Relaxed crystal structures

Ca2Sc2InO2 (I4/mmm), relaxed in r2SCAN:
{"group": "I4/mmm", "cell": {"a": 3.495, "c": 20.573}, "sites": [["In", "2a", 0, 0, 0], ["Sc", "4e", 0, 0, 0.4117], ["O", "4e", 0, 0, 0.3087], ["Ca", "4e", 0, 0, 0.1935]]}

BaSc3InN2 (P4/nmm), relaxed in r2SCAN:
{"group": "P4/nmm", "origin": 2, "cell": {"a": 4.655, "c": 13.012}, "sites": [["N", "2a", 0.75, 0.25, 0], ["Sc", "2c", 0.25, 0.25, 0.0097], ["N", "2c", 0.25, 0.25, 0.1668], ["Sc", "4f", 0.75, 0.25, 0.1705], ["Ba", "2c", 0.25, 0.25, 0.3978], ["In", "2c", 0.25, 0.25, 0.6913]]}

BaSc3InON (P4/nmm), relaxed in r2SCAN:
{"group": "P4/nmm", "origin": 2, "cell": {"a": 4.603, "c": 13.322}, "sites": [["N", "2a", 0.75, 0.25, 0], ["Sc", "2c", 0.25, 0.25, 0.0066], ["O", "2c", 0.25, 0.25, 0.1624], ["Sc", "4f", 0.75, 0.25, 0.1676], ["Ba", "2c", 0.25, 0.25, 0.3953], ["In", "2c", 0.25, 0.25, 0.6939]]}

SrSc4InON2 (Cmcm), relaxed in r2SCAN:
{"group": "Cmcm", "cell": {"a": 4.555, "b": 29.937, "c": 4.562}, "sites": [["Sr", "4c", 0, 0.2062, 0.25], ["In", "4c", 0, 0.3253, 0.25], ["O", "4c", 0, 0.11, 0.25], ["Sc", "4c", 0, 0.037, 0.25], ["Sc", "4c", 0, 0.4657, 0.25], ["Sc", "4c", 0, 0.8885, 0.25], ["Sc", "4c", 0, 0.6117, 0.25], ["N", "4c", 0, 0.9616, 0.25], ["N", "4c", 0, 0.5382, 0.25]]}

BaSc3InO2 (P4/nmm), relaxed in r2SCAN:
{"group": "P4/nmm", "origin": 2, "cell": {"a": 4.494, "c": 14.124}, "sites": [["O", "2a", 0.75, 0.25, 0], ["Sc", "2c", 0.25, 0.25, 0.0055], ["O", "2c", 0.25, 0.25, 0.1551], ["Sc", "4f", 0.75, 0.25, 0.1672], ["Ba", "2c", 0.25, 0.25, 0.3944], ["In", "2c", 0.25, 0.25, 0.6936]]}

CaSc4InN3 (Cmcm), relaxed in r2SCAN:
{"group": "Cmcm", "cell": {"a": 4.544, "b": 28.838, "c": 4.553}, "sites": [["Ca", "4c", 0, 0.2047, 0.25], ["In", "4c", 0, 0.3187, 0.25], ["N", "4c", 0, 0.1163, 0.25], ["Sc", "4c", 0, 0.0401, 0.25], ["Sc", "4c", 0, 0.4646, 0.25], ["Sc", "4c", 0, 0.8843, 0.25], ["Sc", "4c", 0, 0.6162, 0.25], ["N", "4c", 0, 0.9597, 0.25], ["N", "4c", 0, 0.5393, 0.25]]}

SrSc3InO2 (P4/nmm), relaxed in r2SCAN:
{"group": "P4/nmm", "origin": 2, "cell": {"a": 4.476, "c": 13.4}, "sites": [["O", "2a", 0.75, 0.25, 0], ["Sc", "2c", 0.25, 0.25, 0.0065], ["O", "2c", 0.25, 0.25, 0.1652], ["Sc", "4f", 0.75, 0.25, 0.176], ["Sr", "2c", 0.25, 0.25, 0.3979], ["In", "2c", 0.25, 0.25, 0.6755]]}

BaSc2HfInCO (P4/nmm), relaxed in r2SCAN:
{"group": "P4/nmm", "origin": 2, "cell": {"a": 4.644, "c": 13.394}, "sites": [["C", "2a", 0.75, 0.25, 0], ["Hf", "2c", 0.25, 0.25, 0.0079], ["O", "2c", 0.25, 0.25, 0.1667], ["Sc", "4f", 0.75, 0.25, 0.1721], ["Ba", "2c", 0.25, 0.25, 0.3968], ["In", "2c", 0.25, 0.25, 0.69]]}

Ba2Sc7Hf2In3C3O2 (P4mm), relaxed in r2SCAN:
{"group": "P4mm", "cell": {"a": 4.604, "c": 18.175}, "sites": [["Hf", "1a", 0, 0, 0.006], ["Hf", "1b", 0.5, 0.5, 0.9915], ["C", "2c", 0.5, 0, 0.0023], ["Sc", "2c", 0.5, 0, 0.1273], ["O", "1a", 0, 0, 0.1237], ["In", "1b", 0.5, 0.5, 0.2301], ["Ba", "1a", 0, 0, 0.2959], ["Sc", "2c", 0.5, 0, 0.8708], ["C", "1b", 0.5, 0.5, 0.868], ["Sc", "1b", 0.5, 0.5, 0.7476], ["In", "1a", 0, 0, 0.7466], ["Sc", "2c", 0.5, 0, 0.6219], ["O", "1b", 0.5, 0.5, 0.6294], ["In", "1a", 0, 0, 0.5163], ["Ba", "1b", 0.5, 0.5, 0.4532]]}

Sr2Sc7Hf2In3C3O2 (P4mm), relaxed in r2SCAN:
{"group": "P4mm", "cell": {"a": 4.591, "c": 17.507}, "sites": [["Hf", "1a", 0, 0, 0.0063], ["Hf", "1b", 0.5, 0.5, 0.9913], ["C", "2c", 0.5, 0, 0.0027], ["Sc", "2c", 0.5, 0, 0.1321], ["O", "1a", 0, 0, 0.1297], ["In", "1b", 0.5, 0.5, 0.2387], ["Sr", "1a", 0, 0, 0.293], ["Sc", "2c", 0.5, 0, 0.8659], ["C", "1b", 0.5, 0.5, 0.8628], ["Sc", "1b", 0.5, 0.5, 0.7378], ["In", "1a", 0, 0, 0.7368], ["Sc", "2c", 0.5, 0, 0.6075], ["O", "1b", 0.5, 0.5, 0.6141], ["In", "1a", 0, 0, 0.4972], ["Sr", "1b", 0.5, 0.5, 0.4455]]}

Sr2Sc7Hf2In3C2O2N (P4mm), relaxed in r2SCAN:
{"group": "P4mm", "cell": {"a": 4.56, "c": 17.557}, "sites": [["Hf", "1a", 0, 0, 0.0063], ["Hf", "1b", 0.5, 0.5, 0.9922], ["C", "2c", 0.5, 0, 0.0012], ["Sc", "2c", 0.5, 0, 0.1327], ["O", "1a", 0, 0, 0.13], ["In", "1b", 0.5, 0.5, 0.2416], ["Sr", "1a", 0, 0, 0.295], ["Sc", "2c", 0.5, 0, 0.8692], ["N", "1b", 0.5, 0.5, 0.8652], ["Sc", "1b", 0.5, 0.5, 0.7427], ["In", "1a", 0, 0, 0.7404], ["Sc", "2c", 0.5, 0, 0.6117], ["O", "1b", 0.5, 0.5, 0.6196], ["In", "1a", 0, 0, 0.5009], ["Sr", "1b", 0.5, 0.5, 0.4476]]}

SrSc3HfInCON (Cmcm), relaxed in r2SCAN:
{"group": "Cmcm", "cell": {"a": 4.579, "b": 30.061, "c": 4.61}, "sites": [["Sr", "4c", 0, 0.2062, 0.25], ["In", "4c", 0, 0.3243, 0.25], ["O", "4c", 0, 0.1122, 0.25], ["Sc", "4c", 0, 0.0382, 0.25], ["Hf", "4c", 0, 0.4648, 0.25], ["Sc", "4c", 0, 0.8875, 0.25], ["Sc", "4c", 0, 0.6135, 0.25], ["N", "4c", 0, 0.9606, 0.25], ["C", "4c", 0, 0.538, 0.25]]}

Sr4Sc13Hf6In5C8O4 (I4/mmm), relaxed in r2SCAN:
{"group": "I4/mmm", "cell": {"a": 4.625, "c": 69.346}, "sites": [["In", "2a", 0, 0, 0], ["Sc", "2b", 0, 0, 0.5], ["Sc", "8g", 0, 0.5, 0.0324], ["C", "4e", 0, 0, 0.4677], ["Hf", "4e", 0, 0, 0.436], ["C", "8g", 0, 0.5, 0.067], ["Hf", "4e", 0, 0, 0.0679], ["Sc", "8g", 0, 0.5, 0.0995], ["O", "4e", 0, 0, 0.0988], ["In", "4e", 0, 0, 0.3741], ["Sr", "4e", 0, 0, 0.1395], ["Sr", "4e", 0, 0, 0.3229], ["In", "4e", 0, 0, 0.1902], ["Sc", "8g", 0, 0.5, 0.2169], ["O", "4e", 0, 0, 0.2825], ["Hf", "4e", 0, 0, 0.2515], ["C", "4d", 0, 0.5, 0.25]]}

Sr2Sc5In3O2 (I4/mmm), relaxed in r2SCAN:
{"group": "I4/mmm", "cell": {"a": 4.502, "c": 26.503}, "sites": [["In", "2a", 0, 0, 0], ["Sc", "2b", 0, 0, 0.5], ["Sc", "8g", 0, 0.5, 0.0876], ["O", "4e", 0, 0, 0.4195], ["In", "4e", 0, 0, 0.1619], ["Sr", "4e", 0, 0, 0.301]]}

Sr2Sc7Hf2In3C3O2 (P4mm), relaxed in PBEsol:
{"group": "P4mm", "cell": {"a": 4.554, "c": 17.263}, "sites": [["Hf", "1a", 0, 0, 0.0063], ["Hf", "1b", 0.5, 0.5, 0.9924], ["C", "2c", 0.5, 0, 0.002], ["Sc", "2c", 0.5, 0, 0.1322], ["O", "1a", 0, 0, 0.1312], ["In", "1b", 0.5, 0.5, 0.2396], ["Sr", "1a", 0, 0, 0.293], ["Sc", "2c", 0.5, 0, 0.8657], ["C", "1b", 0.5, 0.5, 0.8623], ["Sc", "1b", 0.5, 0.5, 0.737], ["In", "1a", 0, 0, 0.7367], ["Sc", "2c", 0.5, 0, 0.6073], ["O", "1b", 0.5, 0.5, 0.6117], ["In", "1a", 0, 0, 0.4965], ["Sr", "1b", 0.5, 0.5, 0.4456]]}

Sr2Sc7Hf2In3C3O2 (P4mm), relaxed in r2SCAN:
{"group": "P4mm", "cell": {"a": 4.579, "c": 35.367}, "sites": [["Sr", "1b", 0.5, 0.5, 0], ["In", "1a", 0, 0, 0.0261], ["Sc", "2c", 0.5, 0, 0.0808], ["O", "1b", 0.5, 0.5, 0.0844], ["Sc", "1b", 0.5, 0.5, 0.1455], ["In", "1a", 0, 0, 0.1452], ["Sc", "2c", 0.5, 0, 0.2093], ["C", "1b", 0.5, 0.5, 0.2074], ["Hf", "1b", 0.5, 0.5, 0.2717], ["Hf", "1a", 0, 0, 0.2801], ["C", "2c", 0.5, 0, 0.2753], ["Sc", "2c", 0.5, 0, 0.3423], ["C", "1a", 0, 0, 0.3427], ["Hf", "1a", 0, 0, 0.4048], ["Hf", "1b", 0.5, 0.5, 0.4117], ["C", "2c", 0.5, 0, 0.4103], ["Sc", "2c", 0.5, 0, 0.4749], ["O", "1b", 0.5, 0.5, 0.473], ["In", "1a", 0, 0, 0.528], ["Sr", "1b", 0.5, 0.5, 0.555], ["Sr", "1a", 0, 0, 0.6303], ["In", "1b", 0.5, 0.5, 0.6568], ["Sc", "2c", 0.5, 0, 0.7118], ["O", "1a", 0, 0, 0.7166], ["Sc", "1a", 0, 0, 0.7767], ["In", "1b", 0.5, 0.5, 0.7766], ["O", "1a", 0, 0, 0.8365], ["Sc", "2c", 0.5, 0, 0.8417], ["In", "1b", 0.5, 0.5, 0.8963], ["Sr", "1a", 0, 0, 0.9238]]}

Sr2Sc7Hf2In3C3O2 (Pmm2), relaxed in r2SCAN:
{"group": "Pmm2", "cell": {"a": 4.603, "b": 4.596, "c": 17.404}, "sites": [["Sc", "1a", 0, 0, 0.0063], ["Hf", "1d", 0.5, 0.5, 0.9924], ["C", "1b", 0, 0.5, 0.9968], ["C", "1c", 0.5, 0, 0.0026], ["Sc", "1b", 0, 0.5, 0.1291], ["Sc", "1c", 0.5, 0, 0.1299], ["O", "1a", 0, 0, 0.1304], ["In", "1d", 0.5, 0.5, 0.2363], ["Sr", "1a", 0, 0, 0.2893], ["Hf", "1b", 0, 0.5, 0.8688], ["Sc", "1c", 0.5, 0, 0.8672], ["C", "1d", 0.5, 0.5, 0.8631], ["Sc", "1d", 0.5, 0.5, 0.737], ["In", "1a", 0, 0, 0.7377], ["Sc", "1b", 0, 0.5, 0.606], ["Sc", "1c", 0.5, 0, 0.6056], ["O", "1d", 0.5, 0.5, 0.6129], ["In", "1a", 0, 0, 0.4951], ["Sr", "1d", 0.5, 0.5, 0.4427]]}
